Relaxed surfaces of InNbW3Se8 (P63/mmc)

Miller indices refer to the conventional cell with roughly a = 6.7 Å, c = 16.6 Å. A slab's termination, or an adsorbate's site, needn't be the most stable one. Unless it was free, the lattice is the bulk crystal's, which may come from another functional.

A (11-23) slab (8 In, 8 Nb, 64 Se and 24 W atoms), relaxed in r2SCAN with the first 39 atoms held:
104
Lattice="11.6603 0 0 5.8302 19.5379 0 0 0 25.7658" pbc="T T F"
Se 12.652 13.888 10.841
Se 1.943 4.104 10.872
Se 7.813 4.101 10.87
Se 6.822 13.852 10.899
In 11.66 10.839 11.006
Se 4.839 7.826 11.113
Se 9.717 17.574 11.14
Se 15.507 17.577 11.142
Se 10.669 7.791 11.172
Nb 5.83 5.52 11.727
W 11.68 5.52 11.727
W 8.755 15.297 11.712
W 14.585 15.28 11.741
Se 4.839 3.213 12.34
Se 10.669 3.249 12.281
Se 3.887 13.003 12.313
Se 9.677 13 12.311
In 11.66 0.2 12.447
Se 7.813 6.939 12.583
Se 13.604 6.935 12.581
Se 6.822 16.69 12.613
Se 12.652 16.725 12.554
W 8.736 4.641 13.182
W 2.905 4.659 13.153
W 5.811 14.419 13.167
Nb 11.66 14.419 13.167
Se 6.822 12.148 13.722
Se 1.983 2.361 13.752
Se 7.774 2.365 13.754
Se 12.652 12.112 13.781
In 5.83 9.099 13.888
Se 10.669 6.087 13.995
Se 9.677 15.838 14.024
Se 15.547 15.834 14.022
Se 4.839 6.051 14.053
W 5.849 3.78 14.608
Nb 11.66 3.78 14.608
W 8.755 13.54 14.622
W 14.585 13.558 14.594
Se 10.944 8.565 6.636
Se 5.313 8.517 6.657
Se 9.185 18.271 6.745
Se 15.06 18.294 6.662
W 3.384 7.818 7.848
Se 6.842 15.63 7.773
W 5.332 17.591 7.841
Nb 11.286 17.586 7.806
Se 1.968 5.831 7.881
Se 7.724 5.787 7.918
W 9.056 7.822 7.863
Se 12.686 15.534 7.892
In 5.965 12.811 8.257
Nb 11.394 7.227 8.832
W 5.533 7.189 8.862
W 14.869 16.948 8.857
W 8.969 16.965 8.881
Se 4.79 4.907 9.351
Se 10.68 4.891 9.405
Se 15.518 14.641 9.414
Se 9.724 14.682 9.402
Se 13.644 8.746 9.632
Se 6.815 18.555 9.568
Se 7.713 8.73 9.679
Se 12.706 18.486 9.662
In 5.833 2.064 9.753
W 2.908 6.349 10.321
W 8.75 6.359 10.296
Nb 5.834 16.126 10.305
W 11.643 16.13 10.29
Se 9.742 11.226 15.135
Se 4.847 1.512 15.249
Se 3.866 11.253 15.238
Se 10.644 1.461 15.344
Se 1.948 5.23 15.443
Se 7.767 5.217 15.441
Se 6.827 14.978 15.433
Se 12.644 14.946 15.495
W 8.652 2.933 16.032
W 2.925 2.955 16.004
W 11.628 12.662 16.01
Nb 5.89 12.643 16.063
Se 1.968 0.562 16.469
Se 12.648 10.272 16.483
Se 7.782 0.571 16.556
Se 6.888 10.304 16.642
Se 4.841 4.319 16.9
Se 9.737 14.107 16.901
Se 10.627 4.238 17.007
Se 15.521 14.039 16.952
In 10.392 8.603 17.24
W 8.746 11.858 17.34
W 11.999 2.148 17.443
W 14.29 11.853 17.432
Nb 6.077 2.073 17.518
In 6.166 15.814 18.228
Se 2.061 3.5 18.36
Se 7.764 3.641 18.355
Se 12.506 13.068 18.41
Se 6.876 13.094 18.46
Se 3.895 10.899 19.026
Se 9.775 10.774 19.087
In 8.263 19.262 19.13
Se 11.192 1.015 19.252
Se 4.965 1.082 19.366
